Relaxed structures: Fm-3m Ar(100) on I4/mmm Ca4As2O(001)

8 cells of Ar(100) on 5 of Ca4As2O(001), with [010] along [2-10]; the film is strained by −2.1% and −2.1% in the plane and +3.4% along its normal. The learned potential PET-MAD placed the film on the substrate, for up to three pairs of terminations. DFT then relaxed up to 6 Å on each side of the interface, with the rest of the substrate held and the rest of the film rigid, and the same atoms of each slab alone.

The interface (Ar56As30Ca60O15), relaxed in r2SCAN+rVV10:
161
Lattice="4.5304 9.0607 0 -9.0607 4.5304 0 0 0 53.76" pbc="T T F"
Ca 0.002 0.004 6.515
Ca -4.529 4.535 6.515
Ca 0.001 4.535 6.515
Ca -4.529 9.065 6.515
Ca 0.002 9.065 6.515
As -2.268 2.263 6.921
As -6.798 6.793 6.921
As -2.268 6.793 6.921
As 2.263 6.793 6.921
As -2.268 11.324 6.921
Ca -0.003 2.265 9.036
Ca -6.798 4.53 9.033
O -4.531 4.529 8.986
Ca -2.268 4.53 9.033
O -0.001 4.529 8.986
Ca 2.263 4.53 9.033
Ca -4.533 6.795 9.036
Ca -0.003 6.795 9.036
O -4.531 9.06 8.986
Ca -2.268 9.061 9.033
O -0.001 9.06 8.986
Ca 2.263 9.061 9.033
O 4.53 9.06 8.986
Ca -4.533 11.326 9.036
Ca -0.003 11.326 9.036
As -2.265 2.265 11.134
As -6.796 6.795 11.134
As -2.265 6.795 11.134
As 2.265 6.795 11.134
As -2.265 11.326 11.134
Ca 0 0 11.663
Ca -4.53 4.53 11.663
Ca 0 4.53 11.663
Ca -4.53 9.061 11.663
Ca 0 9.061 11.663
Ca -2.265 2.265 14.079
Ca -6.796 6.795 14.079
Ca -2.265 6.795 14.079
Ca 2.265 6.795 14.079
Ca -2.265 11.326 14.079
As 0 0 14.608
As -4.53 4.53 14.608
As 0 4.53 14.608
As -4.53 9.061 14.608
As 0 9.061 14.608
Ca -4.53 2.265 16.71
O -2.265 2.265 16.71
Ca 0 2.265 16.71
Ca -6.796 4.53 16.71
Ca -2.265 4.53 16.71
Ca 2.265 4.53 16.71
O -6.796 6.795 16.71
Ca -4.53 6.795 16.71
O -2.265 6.795 16.71
Ca 0 6.795 16.71
O 2.265 6.795 16.71
Ca -2.265 9.061 16.71
Ca 2.265 9.061 16.71
Ca -4.53 11.326 16.71
O -2.265 11.326 16.71
As 0 0 18.813
As -4.53 4.53 18.813
As 0 4.53 18.813
As -4.53 9.061 18.813
As 0 9.061 18.813
Ca -2.265 2.265 19.342
Ca -6.796 6.795 19.342
Ca -2.265 6.795 19.342
Ca 2.265 6.795 19.342
Ca -2.265 11.326 19.342
Ca 0 0 21.758
Ca -4.53 4.53 21.758
Ca 0 4.53 21.758
Ca -4.53 9.061 21.758
Ca 0 9.061 21.758
As -2.265 2.265 22.287
As -6.796 6.795 22.287
As -2.265 6.795 22.287
As 2.265 6.795 22.287
As -2.265 11.326 22.287
Ca -4.531 2.264 24.412
Ca 0 2.265 24.413
Ca -6.796 4.53 24.412
Ca -2.264 4.53 24.412
Ca 2.266 4.53 24.415
Ca -4.53 6.796 24.412
Ca 0 6.795 24.415
Ca -2.265 9.061 24.413
Ca 2.265 9.06 24.415
Ca -4.531 11.326 24.415
O -0.001 0 24.475
O -4.53 4.53 24.472
O 0.001 4.53 24.475
O -4.53 9.061 24.475
O -0.001 9.06 24.475
As -2.268 2.264 26.53
As -6.793 6.795 26.53
As -2.265 6.793 26.531
As 2.265 6.795 26.538
As -2.266 11.329 26.529
Ca -0.002 0.002 26.926
Ca -4.531 4.531 26.915
Ca 0.002 4.529 26.927
Ca -4.529 9.063 26.927
Ca -0.002 9.059 26.926
Ar -2.036 4.028 30.346
Ar 1.559 4.208 30.286
Ar -7.058 4.92 30.349
Ar -0.283 7.407 30.31
Ar 2.939 9.266 30.27
Ar -4.271 10.578 30.263
Ar -0.46 10.993 30.333
Ar -4.097 6.991 30.356
Ar -0.04 2.208 33.001
Ar 2.245 6.728 32.99
Ar -2.303 9.008 33.021
Ar -4.553 4.457 33.127
Ar -1.139 5.63 33.364
Ar -5.723 7.879 33.362
Ar 1.123 10.099 33.359
Ar -3.448 12.384 33.361
Ar -2.295 3.337 35.907
Ar 1.103 4.469 35.907
Ar -6.825 5.602 35.907
Ar -3.427 6.735 35.907
Ar -0.03 7.867 35.907
Ar 3.368 9 35.907
Ar -4.56 10.132 35.907
Ar -1.162 11.265 35.907
Ar -0.03 2.204 38.583
Ar -4.56 4.469 38.583
Ar -1.162 5.602 38.583
Ar 2.236 6.735 38.583
Ar -5.693 7.867 38.583
Ar -2.295 9 38.583
Ar 1.103 10.132 38.583
Ar -3.427 12.398 38.583
Ar -2.295 3.337 41.26
Ar 1.103 4.469 41.26
Ar -6.825 5.602 41.26
Ar -3.427 6.735 41.26
Ar -0.03 7.867 41.26
Ar 3.368 9 41.26
Ar -4.56 10.132 41.26
Ar -1.162 11.265 41.26
Ar -0.043 2.195 44.101
Ar -4.574 4.46 44.101
Ar -1.176 5.593 44.101
Ar 2.222 6.725 44.101
Ar -5.706 7.858 44.101
Ar -2.308 8.99 44.101
Ar 1.089 10.123 44.101
Ar -3.441 12.388 44.101
Ar -2.342 3.315 46.876
Ar 1.056 4.447 46.876
Ar -6.872 5.58 46.876
Ar -3.474 6.713 46.876
Ar -0.077 7.845 46.876
Ar 3.321 8.978 46.876
Ar -4.607 10.11 46.876
Ar -1.209 11.243 46.876

The strained slab of Fm-3m Ar(100) alone (Ar56), relaxed in r2SCAN+rVV10:
56
Lattice="4.5304 9.0607 0 -9.0607 4.5304 0 0 0 30.24" pbc="T T F"
Ar -2.014 3.985 6.556
Ar 1.708 4.127 6.568
Ar -7.215 4.941 6.595
Ar -4.142 7.054 6.572
Ar -0.429 7.2 6.596
Ar 2.644 9.323 6.579
Ar -4.283 10.789 6.556
Ar -0.546 10.92 6.563
Ar -0.085 2.208 9.138
Ar -4.591 4.451 9.133
Ar 2.195 6.721 9.12
Ar -2.354 9.004 9.13
Ar -1.194 5.607 10.01
Ar -5.731 7.858 10
Ar 1.066 10.113 10.001
Ar -3.466 12.403 10.011
Ar -2.31 3.343 12.715
Ar 1.088 4.475 12.715
Ar -6.84 5.608 12.715
Ar -3.443 6.74 12.715
Ar -0.045 7.873 12.715
Ar 3.353 9.006 12.715
Ar -4.575 10.138 12.715
Ar -1.178 11.271 12.715
Ar -0.045 2.21 15.392
Ar -4.575 4.475 15.392
Ar -1.177 5.608 15.392
Ar 2.22 6.74 15.392
Ar -5.708 7.873 15.392
Ar -2.31 9.006 15.392
Ar 1.088 10.138 15.392
Ar -3.443 12.403 15.392
Ar -2.31 3.343 18.068
Ar 1.088 4.475 18.068
Ar -6.84 5.608 18.068
Ar -3.443 6.74 18.068
Ar -0.045 7.873 18.068
Ar 3.353 9.006 18.068
Ar -4.575 10.138 18.068
Ar -1.178 11.271 18.068
Ar -0.059 2.201 20.909
Ar -4.589 4.466 20.909
Ar -1.191 5.599 20.909
Ar 2.207 6.731 20.909
Ar -5.721 7.864 20.909
Ar -2.324 8.996 20.909
Ar 1.074 10.129 20.909
Ar -3.456 12.394 20.909
Ar -2.357 3.321 23.684
Ar 1.041 4.453 23.684
Ar -6.887 5.586 23.684
Ar -3.49 6.718 23.684
Ar -0.092 7.851 23.684
Ar 3.306 8.984 23.684
Ar -4.622 10.116 23.684
Ar -1.224 11.249 23.684
